Relaxed surfaces of Ga2Co3Mn3 (R3m)

Miller indices refer to the conventional cell with roughly a = 4.1 Å, c = 20.1 Å. A slab's termination, or an adsorbate's site, needn't be the most stable one. Unless it was free, the lattice is the bulk crystal's, which may come from another functional.

A (11-20) slab with C added as an adsorbate (CCo15Ga10Mn15, net moment 28.6 μB), relaxed in RPBE with the first 24 atoms held:
41
Lattice="7.1372 0 0 2.3791 6.7413 0 0 0 22.5213" pbc="T T F"
Ga 4.812 3.305 5.644
Ga 7.143 0.104 5.81
Mn 2.379 4.219 5.849
Mn 7.098 5.135 5.842
Mn 2.403 1.623 5.897
Co 4.805 0.877 5.989
Co 7.125 2.557 5.988
Co 4.673 5.808 5.96
Co 3.61 2.565 7.912
Mn 5.93 4.199 7.903
Co 8.312 5.879 7.93
Ga 3.559 0.063 7.956
Co 1.186 0.827 7.956
Mn 5.955 1.66 7.961
Ga 1.212 3.292 7.962
Mn 3.548 5.086 7.979
Ga 7.127 0.063 10.011
Co 4.755 0.819 10.011
Mn 2.394 1.668 10.011
Co 7.144 2.562 10.011
Ga 4.759 3.285 10.011
Mn 2.377 4.214 10.011
Mn 7.137 5.086 10.011
Co 4.757 5.877 10.011
Mn 5.974 1.681 12.038
Ga 1.212 3.294 12.048
Mn 3.518 5.076 12.012
Ga 3.565 0.083 12.057
Co 1.194 0.815 12.08
Co 3.615 2.566 12.14
Mn 5.919 4.217 12.131
Co 8.29 5.893 12.121
Co 7.139 2.59 14.014
Co 4.901 0.976 14.107
Co 4.531 5.731 14.108
Ga 7.136 0.118 14.228
Mn 2.368 1.618 14.172
Mn 2.327 4.206 14.179
Mn 7.06 5.133 14.225
Ga 4.821 3.342 14.403
C 3.522 0.004 14.658

A (11-20) slab with CH3 added as an adsorbate (CCo15Ga10H3Mn15, net moment 29.8 μB), relaxed in RPBE with the first 24 atoms held:
44
Lattice="7.1372 0 0 2.3791 6.7413 0 0 0 22.5213" pbc="T T F"
Ga 4.812 3.305 5.644
Ga 7.143 0.104 5.81
Mn 2.379 4.219 5.849
Mn 7.098 5.135 5.842
Mn 2.403 1.623 5.897
Co 4.805 0.877 5.989
Co 7.125 2.557 5.988
Co 4.673 5.808 5.96
Co 3.61 2.565 7.912
Mn 5.93 4.199 7.903
Co 8.312 5.879 7.93
Ga 3.559 0.063 7.956
Co 1.186 0.827 7.956
Mn 5.955 1.66 7.961
Ga 1.212 3.292 7.962
Mn 3.548 5.086 7.979
Ga 7.127 0.063 10.011
Co 4.755 0.819 10.011
Mn 2.394 1.668 10.011
Co 7.144 2.562 10.011
Ga 4.759 3.285 10.011
Mn 2.377 4.214 10.011
Mn 7.137 5.086 10.011
Co 4.757 5.877 10.011
Ga 1.206 3.286 12.044
Ga 3.562 0.061 12.069
Co 1.182 0.827 12.055
Mn 5.957 1.676 12.074
Co 3.597 2.568 12.091
Mn 5.94 4.204 12.12
Mn 3.537 5.076 12.053
Co 8.305 5.88 12.099
Co 4.794 0.903 14.05
Mn 2.412 1.604 14.097
Co 7.13 2.635 14.078
Co 4.643 5.842 14.066
Ga 7.13 0.149 14.179
Mn 2.291 4.24 14.176
Mn 7.046 5.178 14.185
Ga 4.739 3.335 14.31
C 7.893 3.814 15.768
H 7.413 2.837 16.052
H 1.75 3.78 16.271
H 7.316 4.588 16.32

A (11-20) slab with CH3 added as an adsorbate (CCo15Ga10H3Mn15, net moment 29.1 μB), relaxed in RPBE with the first 24 atoms held:
44
Lattice="7.1372 0 0 2.3791 6.7413 0 0 0 22.5213" pbc="T T F"
Ga 4.812 3.305 5.644
Ga 7.143 0.104 5.81
Mn 2.379 4.219 5.849
Mn 7.098 5.135 5.842
Mn 2.403 1.623 5.897
Co 4.805 0.877 5.989
Co 7.125 2.557 5.988
Co 4.673 5.808 5.96
Co 3.61 2.565 7.912
Mn 5.93 4.199 7.903
Co 8.312 5.879 7.93
Ga 3.559 0.063 7.956
Co 1.186 0.827 7.956
Mn 5.955 1.66 7.961
Ga 1.212 3.292 7.962
Mn 3.548 5.086 7.979
Ga 7.127 0.063 10.011
Co 4.755 0.819 10.011
Mn 2.394 1.668 10.011
Co 7.144 2.562 10.011
Ga 4.759 3.285 10.011
Mn 2.377 4.214 10.011
Mn 7.137 5.086 10.011
Co 4.757 5.877 10.011
Ga 3.563 0.076 12.05
Co 1.189 0.83 12.054
Mn 5.937 1.648 12.077
Co 3.601 2.573 12.087
Ga 1.198 3.302 12.064
Mn 5.93 4.212 12.113
Mn 3.566 5.093 12.085
Co 8.316 5.878 12.075
Co 7.117 2.515 14.047
Co 4.752 0.78 14.101
Mn 2.374 1.677 14.093
Mn 7.165 5.053 14.14
Co 4.795 5.846 14.105
Ga 0.032 0.069 14.166
Mn 2.39 4.203 14.169
Ga 4.802 3.261 14.297
C 6.292 6.28 15.684
H 4.264 0.543 16.048
H 5.216 6.216 16.021
H 6.837 5.534 16.305
